Relaxed surfaces of NiGa2 (I4/mmm)

Miller indices refer to the conventional cell with roughly a = 7.8 Å, c = 5.7 Å. A slab's termination, or an adsorbate's site, needn't be the most stable one. Unless it was free, the lattice is the bulk crystal's, which may come from another functional.

A (111) slab (48 Ga and 24 Ni atoms), relaxed in r2SCAN:
72
Lattice="9.6835 0 0 -3.4115 9.0626 0 0 0 24.2421" pbc="T T F"
Ga 7.277 1.665 6.828
Ga -2.42 8.377 7.017
Ga 2.467 1.629 7.071
Ga 5.616 6.18 7.071
Ni 4.839 1.803 7.193
Ni 6.29 3.899 7.193
Ga 3.917 3.991 7.218
Ni 0.015 1.556 7.259
Ga -0.192 6.835 7.266
Ni 4.821 8.5 7.259
Ga -1.015 3.87 7.363
Ga 2.292 8.649 7.363
Ga 2.329 5.09 8.769
Ga 0.811 2.896 9.032
Ga 3.847 7.283 9.032
Ni 1.457 0.568 9.176
Ga 3.901 0.628 9.16
Ga 5.663 2.782 9.165
Ni -0.089 5.204 9.156
Ga 7.059 5.19 9.16
Ni 1.37 7.313 9.156
Ni 6.254 7.498 9.176
Ga 8.647 0.717 9.251
Ga -1.072 7.443 9.655
Ga 7.275 1.667 11.013
Ga 3.861 4.029 10.974
Ni 1.443 4.11 10.993
Ni 2.934 6.264 10.993
Ga -0.98 4.022 11.085
Ga 2.162 8.563 11.085
Ga 2.271 1.781 11.163
Ni 4.772 1.79 11.193
Ni 6.278 3.965 11.193
Ga 5.406 6.31 11.163
Ga -2.882 8.696 11.207
Ga 0.525 6.338 11.359
Ga -1.076 7.446 12.883
Ni 6.266 0.757 13.049
Ni 7.771 2.932 13.049
Ga 2.331 5.088 13.035
Ga 0.589 2.941 13.079
Ga 3.727 7.475 13.079
Ni 1.417 0.612 13.249
Ga 3.841 0.7 13.157
Ga 5.269 3.055 13.229
Ga 6.97 5.221 13.157
Ni 6.199 7.521 13.249
Ga 8.683 0.693 13.268
Ga 0.521 6.341 14.588
Ga 3.897 4.005 14.991
Ga 6.881 1.94 15.077
Ga -1.041 4.094 15.082
Ni 1.403 4.154 15.066
Ni 2.879 6.286 15.066
Ni -1.921 6.472 15.086
Ni -0.462 8.581 15.086
Ga 2.074 8.594 15.082
Ga 2.049 1.826 15.21
Ga 5.285 6.501 15.21
Ga -2.88 8.695 15.473
Ga 3.876 0.852 16.879
Ga 6.84 5.135 16.879
Ga 8.627 0.731 17.024
Ni 6.254 0.823 17.049
Ni 7.705 2.919 17.049
Ni 2.845 3.166 16.983
Ni 4.311 5.284 16.983
Ga -0.359 6.95 16.977
Ga 0.394 3.093 17.171
Ga 1.869 5.408 17.225
Ga 3.516 7.605 17.171
Ga 5.267 3.057 17.414

A (100) slab (24 Ga and 12 Ni atoms), relaxed in r2SCAN with the first 12 atoms held:
36
Lattice="5.7476 0 0 0 7.7932 0 0 0 23.8215" pbc="T T F"
Ni 2.874 3.897 10.887
Ga 1.437 1.948 10.987
Ga 4.311 1.948 10.987
Ga 1.437 5.845 10.987
Ga 4.311 5.845 10.987
Ni 0 0 11.087
Ga 1.666 0 12.935
Ga 4.081 0 12.935
Ni 0 1.848 12.935
Ga 1.437 3.897 12.935
Ga 4.311 3.897 12.935
Ni 0 5.945 12.935
Ga 1.448 1.897 7.02
Ga 4.3 1.897 7.02
Ga 1.448 5.896 7.02
Ga 4.3 5.896 7.02
Ni 0 0 7.063
Ni 2.874 3.897 7.24
Ga 1.486 0 9.013
Ga 4.262 0 9.013
Ga 1.218 3.897 8.992
Ga 4.53 3.897 8.992
Ni 2.874 2.065 9.087
Ni 2.874 5.728 9.087
Ni 0 0 14.773
Ga 1.386 2.008 14.908
Ga 4.361 2.008 14.908
Ni 2.874 3.897 14.95
Ga 1.386 5.785 14.908
Ga 4.361 5.785 14.908
Ga 1.535 0 16.717
Ga 4.212 0 16.717
Ni 2.874 2.05 16.742
Ni 2.874 5.743 16.742
Ga 1.265 3.897 16.983
Ga 4.483 3.897 16.983

A (211) slab (64 Ga and 32 Ni atoms), relaxed in r2SCAN:
96
Lattice="9.6835 0 0 -2.8604 12.0963 0 0 0 25.9006" pbc="T T F"
Ga -2.186 11.317 7.002
Ga 2.706 11.493 7.223
Ga 4.391 9.495 7.729
Ni 1.956 9.363 7.804
Ni 3.396 3.308 7.891
Ga 5.77 3.501 7.912
Ga -0.446 9.454 7.851
Ga 1.044 3.387 8.118
Ga 2.501 1.138 8.226
Ga 1.017 7.186 8.219
Ni 4.909 1.336 8.36
Ga 7.298 1.278 8.378
Ga 5.824 7.32 8.404
Ni 3.438 7.437 8.437
Ni 0.051 1.161 8.542
Ni -1.389 7.308 8.62
Ga 7.385 5.111 8.833
Ga 2.728 5.26 9.135
Ga 5.782 11.098 9.063
Ni 0.071 5.245 9.259
Ga 1.097 11.238 9.274
Ni -1.367 11.302 9.355
Ga 8.838 3.04 9.88
Ga 7.506 9.105 9.931
Ga 2.716 9.091 9.988
Ga 4.075 2.932 10.055
Ni 8.214 0.844 10.693
Ga 5.739 0.893 10.687
Ga 4.312 6.929 10.681
Ni 6.786 6.879 10.667
Ga 0.983 1.075 10.798
Ga -0.421 7.067 10.803
Ga 5.845 4.765 11.344
Ga 1.008 4.78 11.386
Ni 8.238 4.852 11.359
Ni 6.806 10.906 11.399
Ni 3.43 4.739 11.532
Ga -0.449 10.861 11.502
Ga 4.404 10.858 11.465
Ni 1.974 10.79 11.559
Ga 2.409 2.519 12.136
Ga 0.986 8.577 12.096
Ga 7.406 2.662 12.22
Ni 3.471 8.738 12.23
Ga 5.983 8.691 12.177
Ni 4.918 2.679 12.282
Ga 7.533 6.549 12.935
Ga 2.673 6.561 12.913
Ga 4.15 0.514 12.988
Ga 8.973 0.526 12.965
Ni 1.905 4.396 13.619
Ga -0.583 4.414 13.68
Ni 0.492 10.434 13.671
Ga -2.02 10.481 13.724
Ga 4.414 4.556 13.765
Ga 2.977 10.595 13.805
Ni 1.989 8.382 14.342
Ni 3.393 2.337 14.369
Ga -0.442 8.314 14.436
Ga 4.412 8.311 14.399
Ni 8.269 2.223 14.541
Ga 5.815 2.296 14.515
Ni 6.84 8.265 14.501
Ga 0.978 2.311 14.557
Ga 7.244 0.009 15.098
Ga 5.84 6 15.103
Ga 2.511 0.146 15.22
Ni 0.037 0.197 15.234
Ni -1.391 6.231 15.208
Ga 1.084 6.182 15.214
Ga 2.748 4.143 15.846
Ga 1.246 10.08 15.913
Ga 7.669 4.035 16.02
Ga 6.14 10.066 15.97
Ni 5.329 7.87 16.546
Ni 6.752 1.831 16.641
Ga 2.865 7.934 16.626
Ga 4.095 1.816 16.765
Ga -1.819 8.074 16.838
Ga 9.121 1.964 17.068
Ni 5.352 11.864 17.28
Ni 6.772 5.914 17.359
Ni 1.914 5.739 17.541
Ga -0.475 5.798 17.523
Ni 0.525 11.734 17.464
Ga -1.862 11.851 17.496
Ga 4.322 5.937 17.675
Ga 2.945 11.985 17.681
Ga 5.779 3.689 17.782
Ga 1.053 3.575 17.988
Ni 3.427 3.767 18.01
Ga 4.409 9.717 18.049
Ni 2.007 9.809 18.096
Ga -0.429 9.677 18.171
Ga 1.256 7.679 18.677
Ga 6.149 7.855 18.898

A (101) slab (24 Ga and 12 Ni atoms), relaxed in r2SCAN with the first 12 atoms held:
36
Lattice="6.215 0 0 1.3289 6.0712 0 0 0 26.8853" pbc="T T F"
Ga 5.551 1.966 11.616
Ga 3.107 5.002 11.616
Ga 5.657 4.552 12.587
Ga 1.779 1.431 12.772
Ni 3.727 3 12.831
Ga 4.222 0.897 13.928
Ni 6.045 2.492 13.928
Ga 1.779 3.932 13.928
Ni 3.727 5.372 13.928
Ni 6.045 4.865 15.026
Ga 0.45 0.362 15.085
Ga 4.116 3.312 15.27
Ga 3.808 1.194 7.168
Ga 1.98 3.464 7.168
Ga 0.841 0.677 7.959
Ga 4.504 3.625 8.137
Ni 6.451 5.192 8.091
Ni 5.056 1.439 9.291
Ni 2.487 4.631 9.291
Ga 6.821 3.068 9.382
Ga 4.455 6.008 9.382
Ga 3.099 2.494 10.447
Ni 1.147 0.923 10.464
Ga 6.777 5.454 10.599
Ga 6.663 2.861 16.274
Ga 4.22 5.897 16.274
Ga 3.012 2.424 17.202
Ga 6.752 5.434 17.311
Ni 1.094 0.881 17.47
Ni 3.45 0.391 18.549
Ni 1.119 3.286 18.549
Ga 5.446 1.674 18.795
Ga 2.8 4.962 18.795
Ga 5.387 4.336 19.315
Ni 3.538 2.848 19.443
Ga 1.774 1.427 19.895
